Relaxed structures from a DFT study of these cases:
- a 2-atom Pt cluster on Si(111), with one CH3 on each top Si atom
- a single Pt adatom on Si(111), with one CH3 on each top Si atom
- a 3-atom Pt cluster on Si(111), with one CH3 on each top Si atom
- a 4-atom Pt cluster on Si(111), with one CH3 on each top Si atom
- a 5-atom Pt cluster on Si(111), with one CH3 on each top Si atom
- a 6-atom Pt cluster on Si(111), with one CH3 on each top Si atom

They can include metastable forms and reference structures, such as a clean host or a free molecule. Learned potentials proposed many of the starting structures, and made any amorphous part.

A slab (C9H36Pt6Si54, net moment 2 μB), relaxed in r2SCAN+rVV10 with the first 27 atoms held:
105
Lattice="11.531 0 0 -5.7655 9.9861 0 0 0 29.4" pbc="T T F"
H 1.919 1.111 2
H 5.762 1.111 2
H 9.606 1.111 2
H -0.003 4.44 2
H 3.841 4.44 2
H 7.684 4.44 2
H -1.925 7.769 2
H 1.919 7.769 2
H 5.762 7.769 2
Si 1.919 1.111 3.496
Si 5.762 1.111 3.496
Si 9.606 1.111 3.496
Si -0.003 4.44 3.496
Si 3.841 4.44 3.496
Si 7.684 4.44 3.496
Si -1.925 7.769 3.496
Si 1.919 7.769 3.496
Si 5.762 7.769 3.496
Si 3.841 0.002 4.28
Si 7.684 0.002 4.28
Si 11.528 0.002 4.28
Si 1.919 3.33 4.28
Si 5.762 3.33 4.28
Si 9.606 3.33 4.28
Si -0.003 6.659 4.28
Si 3.841 6.659 4.28
Si 7.684 6.659 4.28
Si -0.001 0.005 6.627
Si 3.84 0.002 6.635
Si 7.681 0.002 6.634
Si -1.925 3.338 6.627
Si 1.915 3.329 6.629
Si 5.759 3.334 6.633
Si -0.007 6.66 6.634
Si 3.838 6.657 6.633
Si 7.68 6.661 6.633
Si -0.01 2.224 7.418
Si 3.834 2.224 7.425
Si 7.685 2.227 7.413
Si 1.913 5.547 7.424
Si -1.932 5.554 7.429
Si 5.757 5.552 7.433
Si -3.851 8.882 7.426
Si -0.008 8.879 7.436
Si 3.842 8.882 7.412
Si -0.008 2.228 9.766
Si 3.822 2.23 9.778
Si 7.703 2.245 9.762
Si 1.91 5.534 9.777
Si -1.93 5.559 9.78
Si 5.757 5.556 9.787
Si -3.849 8.884 9.776
Si -0.018 8.874 9.797
Si 3.862 8.894 9.76
Si 5.771 1.135 10.513
Si 1.938 7.77 10.513
Si 1.899 1.115 10.58
Si 9.604 1.119 10.577
Si -0.021 4.439 10.584
Si 3.836 4.445 10.594
Si 7.678 4.454 10.588
Si -1.947 7.769 10.602
Si 5.764 7.775 10.588
C 5.839 1.188 12.436
C 2.072 7.743 12.436
C 1.846 1.149 12.478
C 9.61 1.095 12.48
C -0.057 4.402 12.48
C 3.812 4.442 12.502
C 7.669 4.428 12.492
C -2.023 7.752 12.492
C 5.778 7.777 12.492
H 4.735 0.909 12.639
H 2.743 6.923 12.7
H 0.956 7.58 12.689
H 6.535 0.431 12.794
H 0.827 1.026 12.848
H 6.137 2.182 12.763
H -1.064 4.193 12.847
H -3.038 7.542 12.831
H 2.451 8.69 12.813
H 10.227 0.277 12.855
H 2.464 0.363 12.923
H 8.606 0.968 12.887
H 10.012 2.026 12.882
H 2.219 2.104 12.856
H 0.612 3.64 12.881
H 4.352 3.584 12.912
H 8.234 3.576 12.876
H 2.789 4.397 12.883
H 6.652 4.356 12.882
H 4.279 5.343 12.905
H 8.12 5.334 12.899
H 0.232 5.371 12.918
H 6.362 6.937 12.872
H -1.358 7 12.927
H 4.773 7.697 12.907
H -1.732 8.712 12.932
H 6.227 8.693 12.879
Pt 4.607 0.923 14.431
Pt 1.024 7.075 14.412
Pt -0.09 8.974 15.555
Pt -2.13 7.828 16.499
Pt 3.829 0.325 16.703
Pt 0.089 6.691 16.677

A slab (C9H36Pt6Si54, net moment 2 μB), relaxed in r2SCAN+rVV10 with the first 27 atoms held:
105
Lattice="11.531 0 0 -5.7655 9.9861 0 0 0 29.4" pbc="T T F"
H 1.919 1.111 2
H 5.762 1.111 2
H 9.606 1.111 2
H -0.003 4.44 2
H 3.841 4.44 2
H 7.684 4.44 2
H -1.925 7.769 2
H 1.919 7.769 2
H 5.762 7.769 2
Si 1.919 1.111 3.496
Si 5.762 1.111 3.496
Si 9.606 1.111 3.496
Si -0.003 4.44 3.496
Si 3.841 4.44 3.496
Si 7.684 4.44 3.496
Si -1.925 7.769 3.496
Si 1.919 7.769 3.496
Si 5.762 7.769 3.496
Si 3.841 0.002 4.28
Si 7.684 0.002 4.28
Si 11.528 0.002 4.28
Si 1.919 3.33 4.28
Si 5.762 3.33 4.28
Si 9.606 3.33 4.28
Si -0.003 6.659 4.28
Si 3.841 6.659 4.28
Si 7.684 6.659 4.28
Si 3.837 0.003 6.635
Si 7.68 -0.001 6.633
Si 11.523 0.003 6.633
Si -1.923 3.334 6.627
Si 1.919 3.331 6.635
Si 5.76 3.331 6.634
Si -3.846 6.666 6.627
Si -0.008 6.657 6.628
Si 3.836 6.662 6.633
Si -0.007 2.224 7.423
Si 3.838 2.223 7.439
Si 7.686 2.224 7.414
Si -1.933 5.552 7.42
Si 1.911 5.553 7.425
Si 5.763 5.556 7.413
Si -3.853 8.883 7.428
Si -0.01 8.874 7.425
Si 3.834 8.881 7.432
Si -0.009 2.228 9.771
Si 3.825 2.22 9.802
Si 7.701 2.236 9.762
Si -1.933 5.556 9.768
Si 1.893 5.56 9.778
Si 5.775 5.571 9.761
Si -3.851 8.884 9.779
Si -0.015 8.859 9.778
Si 3.832 8.884 9.787
Si 5.777 1.108 10.516
Si 3.838 4.468 10.52
Si 1.895 1.112 10.589
Si 9.608 1.118 10.586
Si -0.027 4.442 10.583
Si 7.678 4.447 10.579
Si -1.946 7.766 10.592
Si 1.912 7.773 10.596
Si 5.755 7.782 10.584
C 5.961 1.07 12.434
C 3.951 4.568 12.438
C 1.857 1.113 12.484
C 9.651 1.125 12.49
C 7.688 4.422 12.482
C -0.073 4.462 12.48
C -1.986 7.72 12.487
C 1.893 7.767 12.505
C 5.754 7.772 12.489
H 6.719 0.315 12.649
H 4.878 0.764 12.73
H 2.833 4.409 12.719
H 4.354 5.545 12.701
H 6.269 2.051 12.791
H 4.602 3.769 12.794
H -1.091 4.316 12.845
H -3.001 7.53 12.841
H 10.245 0.289 12.861
H 2.54 0.37 12.904
H 0.855 0.906 12.86
H 8.656 1.045 12.928
H 10.105 2.044 12.865
H 2.157 2.09 12.882
H 8.307 3.604 12.854
H 0.561 3.688 12.919
H 6.686 4.294 12.894
H 0.285 5.416 12.87
H 8.092 5.352 12.883
H -1.345 6.927 12.874
H 2.412 6.892 12.906
H 6.324 6.927 12.88
H 0.871 7.747 12.89
H 4.739 7.705 12.886
H -1.661 8.661 12.948
H 2.388 8.653 12.908
H 6.205 8.684 12.884
Pt 5.065 0.585 14.499
Pt 2.919 4.43 14.517
Pt 3.304 2.123 15.343
Pt 4.194 0.235 16.79
Pt 2.158 3.868 16.803
Pt 4.106 2.57 17.692

A slab (C9H36Pt6Si54, net moment 4.4 μB), relaxed in r2SCAN+rVV10 with the first 27 atoms held:
105
Lattice="11.531 0 0 -5.7655 9.9861 0 0 0 29.4" pbc="T T F"
H 1.919 1.111 2
H 5.762 1.111 2
H 9.606 1.111 2
H -0.003 4.44 2
H 3.841 4.44 2
H 7.684 4.44 2
H -1.925 7.769 2
H 1.919 7.769 2
H 5.762 7.769 2
Si 1.919 1.111 3.496
Si 5.762 1.111 3.496
Si 9.606 1.111 3.496
Si -0.003 4.44 3.496
Si 3.841 4.44 3.496
Si 7.684 4.44 3.496
Si -1.925 7.769 3.496
Si 1.919 7.769 3.496
Si 5.762 7.769 3.496
Si 3.841 0.002 4.28
Si 7.684 0.002 4.28
Si 11.528 0.002 4.28
Si 1.919 3.33 4.28
Si 5.762 3.33 4.28
Si 9.606 3.33 4.28
Si -0.003 6.659 4.28
Si 3.841 6.659 4.28
Si 7.684 6.659 4.28
Si 3.84 0.002 6.628
Si 7.685 0.003 6.625
Si 11.527 0.002 6.625
Si 1.919 3.33 6.629
Si 5.762 3.33 6.629
Si 9.607 3.329 6.625
Si -0.002 6.659 6.628
Si 3.841 6.659 6.629
Si 7.684 6.658 6.628
Si -0.003 2.22 7.418
Si 3.84 2.221 7.422
Si 7.685 2.222 7.417
Si -1.924 5.547 7.415
Si 1.92 5.549 7.421
Si 5.762 5.549 7.421
Si -3.85 8.88 7.414
Si 0 8.88 7.414
Si 3.84 8.879 7.417
Si -0.001 2.219 9.766
Si 3.841 2.218 9.771
Si 7.685 2.221 9.764
Si -1.924 5.548 9.76
Si 1.918 5.549 9.771
Si 5.764 5.549 9.771
Si -3.847 8.877 9.758
Si -0.002 8.879 9.758
Si 3.84 8.877 9.764
Si -1.924 7.769 10.544
Si 1.918 1.107 10.566
Si 5.766 1.11 10.563
Si 9.607 1.111 10.563
Si -0.005 4.438 10.563
Si 3.841 4.438 10.568
Si 7.688 4.439 10.565
Si 1.917 7.771 10.564
Si 5.763 7.77 10.563
C -1.924 7.78 12.43
C 1.913 1.103 12.467
C 5.771 1.121 12.462
C 9.605 1.114 12.464
C -0.003 4.432 12.463
C 3.844 4.443 12.476
C 7.693 4.442 12.465
C 1.915 7.782 12.464
C 5.751 7.775 12.463
H 5.386 2.071 12.841
H 1.01 4.288 12.847
H -2.503 6.951 12.845
H 5.122 6.968 12.846
H -0.915 7.699 12.841
H -2.358 8.701 12.827
H 1.303 0.288 12.862
H 5.147 0.326 12.878
H 9.004 0.291 12.857
H 2.92 0.968 12.873
H 6.78 0.99 12.858
H 10.617 1.007 12.858
H 1.515 2.041 12.86
H 9.191 2.046 12.854
H -0.626 3.628 12.858
H 3.318 3.569 12.868
H 7.077 3.633 12.862
H 8.703 4.323 12.864
H 4.864 4.425 12.864
H 3.35 5.336 12.866
H -0.38 5.372 12.874
H 7.31 5.387 12.863
H 1.297 6.974 12.87
H 6.753 7.635 12.878
H 2.925 7.664 12.86
H 1.506 8.715 12.857
H 5.36 8.716 12.853
Pt 3.896 0.585 15.538
Pt 0.528 6.366 15.497
Pt 7.214 6.398 15.48
Pt -1.896 6.197 15.675
Pt -3.199 8.541 15.686
Pt -0.563 8.526 15.682

A slab (C9H36Pt6Si54, net moment 2 μB), relaxed in r2SCAN+rVV10 with the first 27 atoms held:
105
Lattice="11.531 0 0 -5.7655 9.9861 0 0 0 29.4" pbc="T T F"
H 1.919 1.111 2
H 5.762 1.111 2
H 9.606 1.111 2
H -0.003 4.44 2
H 3.841 4.44 2
H 7.684 4.44 2
H -1.925 7.769 2
H 1.919 7.769 2
H 5.762 7.769 2
Si 1.919 1.111 3.496
Si 5.762 1.111 3.496
Si 9.606 1.111 3.496
Si -0.003 4.44 3.496
Si 3.841 4.44 3.496
Si 7.684 4.44 3.496
Si -1.925 7.769 3.496
Si 1.919 7.769 3.496
Si 5.762 7.769 3.496
Si 3.841 0.002 4.28
Si 7.684 0.002 4.28
Si 11.528 0.002 4.28
Si 1.919 3.33 4.28
Si 5.762 3.33 4.28
Si 9.606 3.33 4.28
Si -0.003 6.659 4.28
Si 3.841 6.659 4.28
Si 7.684 6.659 4.28
Si 3.834 0.002 6.622
Si 7.684 0.003 6.63
Si 11.527 0.001 6.632
Si -1.921 3.332 6.629
Si 1.922 3.329 6.625
Si 5.759 3.333 6.623
Si -0.003 6.657 6.629
Si 3.84 6.662 6.631
Si 7.686 6.657 6.629
Si 0.003 2.222 7.413
Si 3.843 2.217 7.406
Si 7.682 2.227 7.401
Si -1.924 5.548 7.42
Si 1.92 5.546 7.412
Si 5.762 5.549 7.408
Si -3.848 8.875 7.414
Si -0.01 8.881 7.398
Si 3.839 8.881 7.427
Si 7.667 2.235 9.747
Si -0.024 8.886 9.743
Si 0.02 2.226 9.764
Si 3.842 2.215 9.751
Si -1.922 5.546 9.772
Si 1.926 5.528 9.763
Si 5.762 5.545 9.753
Si -3.847 8.877 9.762
Si 3.85 8.871 9.789
Si 9.603 1.134 10.499
Si 1.897 7.762 10.498
Si 1.932 1.103 10.567
Si 5.763 1.111 10.555
Si -0.001 4.44 10.573
Si 3.853 4.426 10.557
Si 7.681 4.447 10.563
Si -1.93 7.766 10.561
Si 5.776 7.754 10.561
C 9.541 1.321 12.417
C 1.736 7.82 12.416
C 1.987 1.09 12.463
C 5.772 1.135 12.459
C 0.014 4.433 12.483
C 3.857 4.373 12.454
C 7.649 4.483 12.467
C 5.786 7.718 12.457
C -1.93 7.772 12.467
H 9.84 2.349 12.63
H 10.335 0.512 12.708
H 2.416 6.908 12.694
H 0.683 7.705 12.671
H 2.642 0.292 12.82
H 8.532 1.121 12.777
H 6.176 2.077 12.832
H 4.498 3.569 12.818
H 2.852 4.197 12.841
H 6.625 4.432 12.841
H 8.09 5.409 12.84
H 6.453 6.944 12.838
H 4.783 7.5 12.845
H 2.123 8.775 12.772
H 6.377 0.327 12.873
H 1.003 0.919 12.919
H 4.762 1.027 12.857
H 2.37 2.034 12.853
H 0.536 3.555 12.871
H 8.204 3.654 12.906
H -1 4.427 12.89
H 0.521 5.316 12.882
H 4.201 5.311 12.897
H -1.371 6.925 12.868
H -2.948 7.712 12.856
H -1.482 8.686 12.86
H 6.096 8.676 12.881
Pt 10.42 0.747 14.462
Pt 2.37 6.962 14.471
Pt 4.199 8.429 15.287
Pt 11.207 0.122 16.727
Pt 3.291 6.54 16.733
Pt 3.486 8.856 17.669

A slab (C9H36Pt6Si54, net moment 2 μB), relaxed in r2SCAN+rVV10 with the first 27 atoms held:
105
Lattice="11.531 0 0 -5.7655 9.9861 0 0 0 29.4" pbc="T T F"
H 1.919 1.111 2
H 5.762 1.111 2
H 9.606 1.111 2
H -0.003 4.44 2
H 3.841 4.44 2
H 7.684 4.44 2
H -1.925 7.769 2
H 1.919 7.769 2
H 5.762 7.769 2
Si 1.919 1.111 3.496
Si 5.762 1.111 3.496
Si 9.606 1.111 3.496
Si -0.003 4.44 3.496
Si 3.841 4.44 3.496
Si 7.684 4.44 3.496
Si -1.925 7.769 3.496
Si 1.919 7.769 3.496
Si 5.762 7.769 3.496
Si 3.841 0.002 4.28
Si 7.684 0.002 4.28
Si 11.528 0.002 4.28
Si 1.919 3.33 4.28
Si 5.762 3.33 4.28
Si 9.606 3.33 4.28
Si -0.003 6.659 4.28
Si 3.841 6.659 4.28
Si 7.684 6.659 4.28
Si 3.843 0.001 6.627
Si 7.68 0.004 6.628
Si 11.526 -0.001 6.628
Si 1.919 3.328 6.629
Si 5.766 3.332 6.623
Si 9.607 3.329 6.628
Si -0.003 6.66 6.63
Si 3.838 6.659 6.629
Si 7.682 6.657 6.626
Si -0.003 2.217 7.414
Si 3.847 2.223 7.402
Si 7.684 2.224 7.413
Si -1.927 5.55 7.408
Si 1.917 5.547 7.415
Si 5.76 5.55 7.412
Si -3.846 8.876 7.405
Si -0.003 8.877 7.419
Si 3.835 8.88 7.409
Si 3.859 2.225 9.745
Si 0 2.197 9.765
Si 7.686 2.221 9.761
Si 5.761 5.539 9.765
Si -1.935 5.554 9.757
Si 1.93 5.552 9.767
Si -3.831 8.88 9.752
Si -0.002 8.878 9.77
Si 3.824 8.89 9.758
Si 1.947 1.113 10.531
Si -0.004 4.429 10.502
Si 5.759 7.778 10.499
Si 5.768 1.112 10.56
Si 9.598 1.115 10.571
Si 3.84 4.433 10.569
Si 7.685 4.437 10.565
Si -1.921 7.767 10.568
Si 1.916 7.767 10.569
C 2.011 1.098 12.423
C -0.103 4.454 12.432
C 5.691 7.724 12.429
C 5.768 1.113 12.463
C 9.543 1.114 12.464
C 3.831 4.413 12.472
C 7.67 4.455 12.469
C 1.909 7.747 12.475
C -1.938 7.776 12.473
H 0.549 3.536 12.713
H -1.161 4.375 12.692
H 4.64 7.613 12.707
H 6.172 8.741 12.7
H 2.626 0.277 12.794
H 1.008 0.965 12.844
H 8.521 0.973 12.821
H 2.407 2.031 12.826
H 6.654 4.332 12.849
H 0.332 5.384 12.807
H 6.296 6.888 12.789
H 6.361 0.284 12.853
H 10.157 0.321 12.905
H 4.756 1.017 12.858
H 6.194 2.038 12.855
H 9.915 2.05 12.891
H 4.462 3.61 12.856
H 8.276 3.649 12.887
H 2.826 4.255 12.874
H 4.204 5.354 12.881
H 8.058 5.399 12.859
H -1.374 6.935 12.88
H 2.46 6.889 12.866
H -2.953 7.72 12.873
H 0.889 7.686 12.858
H 2.365 8.65 12.889
H -1.489 8.693 12.86
Pt 0.167 3.485 14.496
Pt 5.847 8.725 14.496
Pt 0.44 1.106 15.367
Pt 0.454 3.117 16.904
Pt 6.117 9.086 16.908
Pt 10.588 1.143 17.502

A slab (C9H36Pt6Si54), relaxed in r2SCAN+rVV10 with the first 27 atoms held:
105
Lattice="11.531 0 0 -5.7655 9.9861 0 0 0 29.4" pbc="T T F"
H 1.919 1.111 2
H 5.762 1.111 2
H 9.606 1.111 2
H -0.003 4.44 2
H 3.841 4.44 2
H 7.684 4.44 2
H -1.925 7.769 2
H 1.919 7.769 2
H 5.762 7.769 2
Si 1.919 1.111 3.496
Si 5.762 1.111 3.496
Si 9.606 1.111 3.496
Si -0.003 4.44 3.496
Si 3.841 4.44 3.496
Si 7.684 4.44 3.496
Si -1.925 7.769 3.496
Si 1.919 7.769 3.496
Si 5.762 7.769 3.496
Si 3.841 0.002 4.28
Si 7.684 0.002 4.28
Si 11.528 0.002 4.28
Si 1.919 3.33 4.28
Si 5.762 3.33 4.28
Si 9.606 3.33 4.28
Si -0.003 6.659 4.28
Si 3.841 6.659 4.28
Si 7.684 6.659 4.28
Si -1.915 3.332 6.63
Si 1.909 3.319 6.634
Si 5.744 3.318 6.618
Si -3.839 6.69 6.623
Si 0.009 6.655 6.624
Si 3.841 6.664 6.626
Si -1.932 9.984 6.636
Si 1.924 9.981 6.627
Si 5.761 9.984 6.636
Si 5.779 5.545 7.343
Si -0.003 2.204 7.445
Si 3.821 2.21 7.436
Si 7.68 2.227 7.366
Si 1.929 5.539 7.413
Si -1.926 5.564 7.386
Si -0.001 8.872 7.403
Si 3.842 8.877 7.439
Si -3.853 8.903 7.47
Si 7.691 2.235 9.694
Si -1.951 5.597 9.726
Si 5.795 5.561 9.659
Si -0.004 8.858 9.75
Si 0.002 2.188 9.814
Si 3.801 2.208 9.803
Si 1.922 5.544 9.767
Si 3.837 8.875 9.802
Si -3.866 8.94 9.852
Si 5.779 1.112 10.457
Si -0.05 4.441 10.459
Si 7.69 4.444 10.51
Si 3.901 4.461 10.48
Si 5.765 7.731 10.544
Si 9.562 1.124 10.561
Si -1.939 7.799 10.577
Si 1.912 7.753 10.572
Si 1.896 1.152 10.812
C 5.766 1.026 12.356
C -0.127 4.406 12.375
C 4.152 4.462 12.371
C 7.792 4.456 12.412
C 5.792 7.411 12.42
C 9.315 1.233 12.451
H 1.049 4.387 12.481
C 1.92 7.65 12.472
C -1.887 7.81 12.481
H 5.218 4.32 12.578
H 5.648 6.354 12.611
H 4.879 0.464 12.657
H 8.464 1.873 12.674
H 5.791 2.104 12.726
H -0.706 3.536 12.682
H 3.485 3.608 12.686
H 8.803 4.2 12.727
H 6.633 0.567 12.829
H -0.512 5.314 12.832
H 7.562 5.443 12.812
H 1.23 6.884 12.832
H 2.912 7.37 12.831
H 6.754 7.704 12.836
H 9.124 0.251 12.888
H 7.12 3.741 12.891
H 3.787 5.319 12.935
H -2.445 6.976 12.909
H -0.864 7.766 12.861
H 1.648 8.594 12.946
H -2.343 8.737 12.856
H 5.646 9.869 12.938
H 10.186 1.644 12.958
H 5.019 7.953 12.962
Pt 2.206 1.147 13.111
C 0.557 0.167 13.733
Pt 4.39 2.456 13.928
Pt 1.336 3.503 13.926
H -4.862 9.271 14.276
H 0.058 0.847 14.431
Pt 3.569 0.665 15.405
Pt 1.721 5.239 15.661
Pt 2.879 3.083 15.801

A slab (C9H36Pt6Si54, net moment 1.5 μB), relaxed in PBEsol with the first 27 atoms held:
105
Lattice="11.531 0 0 -5.7655 9.9861 0 0 0 29.4" pbc="T T F"
H 1.919 1.111 2
H 5.762 1.111 2
H 9.606 1.111 2
H -0.003 4.44 2
H 3.841 4.44 2
H 7.684 4.44 2
H -1.925 7.769 2
H 1.919 7.769 2
H 5.762 7.769 2
Si 1.919 1.111 3.496
Si 5.762 1.111 3.496
Si 9.606 1.111 3.496
Si -0.003 4.44 3.496
Si 3.841 4.44 3.496
Si 7.684 4.44 3.496
Si -1.925 7.769 3.496
Si 1.919 7.769 3.496
Si 5.762 7.769 3.496
Si 3.841 0.002 4.28
Si 7.684 0.002 4.28
Si 11.528 0.002 4.28
Si 1.919 3.33 4.28
Si 5.762 3.33 4.28
Si 9.606 3.33 4.28
Si -0.003 6.659 4.28
Si 3.841 6.659 4.28
Si 7.684 6.659 4.28
Si 3.839 0.002 6.625
Si 7.685 0.003 6.621
Si 11.527 0.004 6.622
Si 1.919 3.332 6.625
Si 5.761 3.33 6.625
Si 9.606 3.329 6.622
Si -0.003 6.659 6.624
Si 3.841 6.659 6.625
Si 7.684 6.659 6.625
Si -0.003 2.222 7.414
Si 3.839 2.22 7.417
Si 7.684 2.221 7.413
Si -1.925 5.546 7.412
Si 5.763 5.548 7.417
Si 1.919 5.552 7.416
Si -3.85 8.879 7.412
Si -0.001 8.88 7.41
Si 3.84 8.879 7.411
Si -0.001 2.225 9.759
Si 3.84 2.22 9.763
Si 7.681 2.226 9.757
Si -1.926 5.553 9.755
Si 1.916 5.552 9.762
Si 5.761 5.553 9.764
Si -3.849 8.881 9.754
Si -0.004 8.881 9.751
Si 3.838 8.878 9.754
Si 9.605 1.113 10.549
Si -1.925 7.772 10.541
Si 1.918 1.11 10.563
Si 5.763 1.11 10.56
Si -0.006 4.445 10.562
Si 3.838 4.441 10.559
Si 7.685 4.445 10.562
Si 1.914 7.772 10.56
Si 5.761 7.773 10.558
C 9.608 1.107 12.449
C -1.919 7.76 12.425
C 1.889 1.105 12.46
C 5.769 1.122 12.457
C 0.022 4.425 12.459
C 3.833 4.44 12.464
C 7.698 4.407 12.46
C 1.932 7.803 12.458
C 5.725 7.764 12.454
H 1.23 0.306 12.838
H 8.975 0.296 12.841
H 6.789 0.976 12.847
H 10.627 0.963 12.839
H 1.51 2.065 12.846
H 5.398 2.086 12.84
H 9.223 2.059 12.847
H 7.021 3.623 12.833
H 1.043 4.225 12.82
H 8.71 4.186 12.835
H -2.504 6.917 12.832
H 5.041 6.98 12.816
H -0.898 7.665 12.832
H 2.956 7.664 12.838
H 5.369 8.729 12.846
H 1.558 8.768 12.836
H 5.13 0.332 12.886
H 2.885 0.931 12.907
H 3.317 3.548 12.854
H -0.635 3.635 12.856
H 4.861 4.44 12.86
H 3.317 5.332 12.854
H -0.302 5.384 12.901
H 7.394 5.368 12.916
H 1.293 7.021 12.909
H 6.715 7.565 12.902
H -2.351 8.681 12.854
Pt -1.89 6.347 15.641
Pt 7.231 6.415 15.59
Pt -3.263 8.593 15.641
Pt 3.762 0.664 15.7
Pt 0.513 6.542 15.662
Pt -0.637 8.663 15.674

A slab (C9H36Pt6Si54, net moment 1.6 μB), relaxed in rev-vdW-DF2 with the first 27 atoms held:
105
Lattice="11.531 0 0 -5.7655 9.9861 0 0 0 29.4" pbc="T T F"
H 1.919 1.111 2
H 5.762 1.111 2
H 9.606 1.111 2
H -0.003 4.44 2
H 3.841 4.44 2
H 7.684 4.44 2
H -1.925 7.769 2
H 1.919 7.769 2
H 5.762 7.769 2
Si 1.919 1.111 3.496
Si 5.762 1.111 3.496
Si 9.606 1.111 3.496
Si -0.003 4.44 3.496
Si 3.841 4.44 3.496
Si 7.684 4.44 3.496
Si -1.925 7.769 3.496
Si 1.919 7.769 3.496
Si 5.762 7.769 3.496
Si 3.841 0.002 4.28
Si 7.684 0.002 4.28
Si 11.528 0.002 4.28
Si 1.919 3.33 4.28
Si 5.762 3.33 4.28
Si 9.606 3.33 4.28
Si -0.003 6.659 4.28
Si 3.841 6.659 4.28
Si 7.684 6.659 4.28
Si 3.84 0.003 6.635
Si 7.684 0.004 6.633
Si 11.527 0.003 6.633
Si 1.919 3.332 6.636
Si 5.761 3.331 6.636
Si 9.606 3.329 6.633
Si -0.003 6.66 6.635
Si 3.84 6.66 6.636
Si 7.684 6.658 6.636
Si -0.003 2.221 7.436
Si 3.84 2.222 7.439
Si 7.684 2.222 7.437
Si -1.925 5.547 7.433
Si 5.762 5.549 7.439
Si 1.919 5.551 7.438
Si -3.849 8.879 7.431
Si -0.001 8.88 7.431
Si 3.84 8.88 7.434
Si -0.002 2.224 9.791
Si 3.84 2.221 9.796
Si 7.683 2.225 9.792
Si -1.925 5.552 9.785
Si 1.918 5.551 9.795
Si 5.762 5.552 9.795
Si -3.848 8.88 9.781
Si -0.004 8.88 9.782
Si 3.838 8.879 9.788
Si 1.917 1.109 10.596
Si 5.763 1.11 10.595
Si 9.606 1.113 10.593
Si -0.006 4.443 10.598
Si 3.84 4.441 10.602
Si 7.686 4.445 10.6
Si -1.926 7.771 10.579
Si 1.915 7.772 10.596
Si 5.763 7.774 10.593
C 1.907 1.094 12.503
C 5.766 1.112 12.502
C 9.606 1.112 12.505
C 0.005 4.431 12.506
C 3.832 4.444 12.518
C 7.692 4.441 12.508
C -1.921 7.764 12.475
C 1.921 7.789 12.504
C 5.752 7.771 12.499
H 1.283 0.274 12.888
H 5.127 0.316 12.914
H 8.992 0.29 12.9
H 2.915 0.95 12.921
H 6.781 0.962 12.897
H 10.626 0.992 12.899
H 1.51 2.038 12.906
H 5.392 2.069 12.894
H 9.201 2.055 12.899
H -0.633 3.626 12.899
H 3.319 3.553 12.911
H 7.051 3.638 12.901
H 1.023 4.267 12.886
H 8.707 4.285 12.901
H 4.856 4.448 12.919
H 3.312 5.332 12.907
H -0.357 5.381 12.929
H 7.33 5.394 12.922
H -2.487 6.912 12.88
H 1.302 6.984 12.928
H 5.109 6.965 12.884
H 6.758 7.617 12.919
H -0.9 7.693 12.877
H 2.943 7.67 12.894
H -2.37 8.677 12.893
H 1.52 8.737 12.892
H 5.369 8.723 12.896
Pt 3.809 0.73 15.837
Pt -1.961 6.374 15.836
Pt 0.47 6.498 15.846
Pt -3.29 8.677 15.812
Pt -0.627 8.674 15.812
Pt 7.139 6.503 15.86

A slab (C9H36Pt6Si54, net moment 2 μB), relaxed in PBEsol with the first 27 atoms held:
105
Lattice="11.531 0 0 -5.7655 9.9861 0 0 0 29.4" pbc="T T F"
H 1.919 1.111 2
H 5.762 1.111 2
H 9.606 1.111 2
H -0.003 4.44 2
H 3.841 4.44 2
H 7.684 4.44 2
H -1.925 7.769 2
H 1.919 7.769 2
H 5.762 7.769 2
Si 1.919 1.111 3.496
Si 5.762 1.111 3.496
Si 9.606 1.111 3.496
Si -0.003 4.44 3.496
Si 3.841 4.44 3.496
Si 7.684 4.44 3.496
Si -1.925 7.769 3.496
Si 1.919 7.769 3.496
Si 5.762 7.769 3.496
Si 3.841 0.002 4.28
Si 7.684 0.002 4.28
Si 11.528 0.002 4.28
Si 1.919 3.33 4.28
Si 5.762 3.33 4.28
Si 9.606 3.33 4.28
Si -0.003 6.659 4.28
Si 3.841 6.659 4.28
Si 7.684 6.659 4.28
Si 3.833 0 6.62
Si 7.685 0.002 6.628
Si 11.526 -0.001 6.63
Si -1.919 3.331 6.626
Si 1.924 3.329 6.621
Si 5.76 3.333 6.62
Si -0.003 6.656 6.626
Si 3.84 6.663 6.629
Si 7.685 6.657 6.626
Si 0.005 2.221 7.405
Si 3.844 2.216 7.398
Si 7.684 2.226 7.395
Si -1.924 5.548 7.412
Si 1.921 5.546 7.404
Si 5.761 5.55 7.404
Si -3.849 8.874 7.41
Si -0.008 8.88 7.393
Si 3.839 8.881 7.429
Si 3.841 2.213 9.739
Si 7.666 2.236 9.74
Si 5.761 5.545 9.747
Si -0.026 8.884 9.737
Si 0.024 2.225 9.753
Si -1.922 5.546 9.761
Si 1.927 5.525 9.751
Si -3.85 8.875 9.756
Si 3.85 8.87 9.792
Si 5.762 1.111 10.544
Si 9.606 1.139 10.489
Si 3.853 4.422 10.547
Si 1.894 7.757 10.492
Si 1.933 1.101 10.56
Si 0 4.44 10.559
Si 7.681 4.449 10.552
Si -1.932 7.763 10.55
Si 5.775 7.751 10.564
C 5.772 1.139 12.446
C 9.553 1.345 12.412
C 3.845 4.358 12.441
C 1.709 7.806 12.414
C 2.004 1.092 12.455
C 0.017 4.431 12.468
C 7.648 4.486 12.454
C 5.799 7.71 12.461
C -1.933 7.766 12.455
H 10.401 0.528 12.647
H 9.832 2.398 12.594
H 0.643 7.65 12.639
H 2.45 6.892 12.653
H 2.696 0.309 12.803
H 4.758 0.993 12.848
H 8.535 1.122 12.767
H 2.368 2.058 12.839
H 6.145 2.106 12.818
H 4.533 3.58 12.808
H 2.838 4.118 12.817
H 6.617 4.398 12.83
H 8.06 5.436 12.828
H 6.515 6.962 12.832
H -2.959 7.677 12.844
H 2.055 8.795 12.758
H 6.414 0.348 12.863
H 1.022 0.89 12.935
H 0.555 3.55 12.854
H 8.238 3.669 12.896
H -1.006 4.412 12.878
H 0.519 5.327 12.872
H 4.127 5.319 12.904
H -1.347 6.925 12.859
H 4.802 7.439 12.866
H -1.506 8.7 12.853
H 6.068 8.693 12.888
Pt 10.45 0.764 14.369
Pt 2.406 7.014 14.397
Pt 4.243 8.46 15.225
Pt 11.249 0.169 16.64
Pt 3.309 6.586 16.666
Pt 3.585 8.871 17.626
